Relaxed surfaces of Sr2GaLiAs2F2 (P-4m2)

Miller indices refer to the conventional cell with roughly a = 4.1 Å, c = 9.1 Å. A slab's termination, or an adsorbate's site, needn't be the most stable one. Unless it was free, the lattice is the bulk crystal's, which may come from another functional.

A (102) slab (8 As, 8 F, 4 Ga, 4 Li and 8 Sr atoms), relaxed in r2SCAN with the first 16 atoms held:
32
Lattice="4.0917 0 0 0 12.2795 0 0 0 26.0773" pbc="T T F"
Li 2.046 5.462 10.751
F 2.046 11.602 10.751
As 2.046 2.962 11.259
Sr 2.046 9.195 11.343
Sr 0 0.366 11.683
As 0 6.6 11.767
Ga 0 4.099 12.276
F 0 10.239 12.276
Li 2.046 2.736 13.801
F 2.046 8.875 13.801
As 2.046 0.235 14.31
Sr 2.046 6.468 14.394
Sr 0 9.919 14.734
As 0 3.873 14.818
Ga 0 1.372 15.327
F 0 7.512 15.327
Li 2.046 8.212 7.607
F 2.046 1.929 7.687
As 2.046 5.732 8.121
Sr 2.046 11.839 8.417
Sr 0 3.116 8.522
As 0 9.336 8.699
Ga 0 6.849 9.117
F 0 0.67 9.185
Li 2.046 0.106 16.866
F 2.046 6.212 16.941
Sr 2.046 3.721 17.424
Sr 0 7.17 17.707
As 2.046 9.779 17.779
As 0 1.221 17.851
Ga 0 11.105 18.236
F 0 4.854 18.351

A (112) slab (10 As, 10 F, 5 Ga, 5 Li and 10 Sr atoms), relaxed in r2SCAN:
40
Lattice="5.7865 0 0 0 10.8306 0 0 0 26.1331" pbc="T T F"
As 1.231 9.814 7.698
Sr 4.427 4.3 7.964
Li 2.872 7.929 7.989
F 3.008 2.44 8.18
F 5.699 2.378 8.167
As 1.546 5.714 8.493
Ga 0.284 7.872 8.484
Sr 4.305 0.411 8.582
Sr 1.446 2.67 9.987
As 4.283 8.197 10.156
F 2.879 0.761 10.592
F 5.724 0.812 10.629
Li 0.034 6.167 10.635
Ga 2.881 6.173 10.639
As 4.355 4.133 11.056
Sr 1.392 9.711 11.098
Sr 4.3 1.2 12.58
As 1.441 6.714 12.672
Ga 0.036 4.647 13.067
Li 2.886 4.647 13.067
F 2.868 10.063 13.067
F 5.727 10.063 13.067
As 1.441 2.58 13.462
Sr 4.3 8.095 13.553
Sr 1.392 10.414 15.035
As 4.355 5.162 15.077
Li 0.034 3.128 15.498
Ga 2.881 3.122 15.494
F 2.879 8.534 15.541
F 5.724 8.482 15.504
As 4.283 1.098 15.977
Sr 1.446 6.625 16.146
Ga 0.284 1.422 17.649
As 1.546 3.581 17.64
Sr 4.305 8.884 17.551
F 3.008 6.855 17.953
F 5.699 6.917 17.966
Li 2.872 1.366 18.144
Sr 4.427 4.995 18.169
As 1.231 10.312 18.435

A (101) slab (6 As, 6 F, 3 Ga, 3 Li and 6 Sr atoms), relaxed in r2SCAN with the first 10 atoms held:
24
Lattice="4.0917 0 0 0 10.028 0 0 0 25.9839" pbc="T T F"
As 0 8.916 10.813
As 2.046 5.296 11.436
F 2.046 1.675 12.058
Ga 0 6.689 12.058
Sr 0 2.953 12.629
Sr 2.046 9.59 13.355
F 0 0.84 13.926
Li 2.046 5.854 13.926
As 0 7.247 14.548
As 2.046 3.627 15.171
As 2.046 7.234 7.5
F 2.046 3.285 8.354
Ga 0 8.132 8.462
Sr 0 4.58 8.839
Sr 2.046 1.187 9.696
F 0 2.431 10.117
Li 2.046 7.507 10.174
F 2.046 0.098 15.807
Ga 0 5.074 15.861
Sr 0 1.326 16.27
Sr 2.046 8.028 17.212
Li 2.046 4.459 17.746
F 0 9.424 17.658
As 0 5.761 18.151

A (113) slab (10 As, 10 F, 5 Ga, 5 Li and 10 Sr atoms), relaxed in r2SCAN with the first 16 atoms held:
40
Lattice="5.7865 0 0 2.8933 12.6158 0 0 0 24.9355" pbc="T T F"
F 2.893 9.966 10.85
F 5.787 9.966 10.85
Sr 7.233 11.977 10.763
Sr 7.233 7.955 10.937
As 1.447 0.56 11.9
Li 2.893 2.663 11.9
Ga 5.787 2.663 11.9
As 1.447 4.765 11.899
F 2.893 7.975 12.949
F 5.787 7.975 12.949
Sr 4.34 9.986 12.862
Sr 4.34 5.964 13.036
Ga 2.893 0.672 13.999
Li 5.787 0.672 13.999
As 4.34 2.774 13.999
As 7.233 11.185 13.999
Li 2.992 6.725 7.507
As 1.626 4.467 7.681
As 7.051 8.658 7.681
Ga 6.175 6.566 8.072
Sr 1.491 1.381 8.734
Sr 4.333 10.012 8.792
F 5.701 12.038 8.871
F 2.999 12.073 8.899
Ga 2.987 4.626 9.707
Li 5.839 4.557 9.747
As 4.353 6.701 9.811
As 4.399 2.5 9.865
Sr 7.224 8.053 14.856
Sr 1.454 3.93 15.11
F 2.815 5.992 15.127
F 5.813 6.033 15.154
Ga 3.086 11.16 15.903
As 1.528 0.631 16.232
Li 5.786 11.051 16.236
As 4.156 9.084 16.309
Sr 4.432 2.051 16.933
Sr 4.295 5.904 16.928
F 2.97 3.951 17.136
F 5.747 4.03 17.169
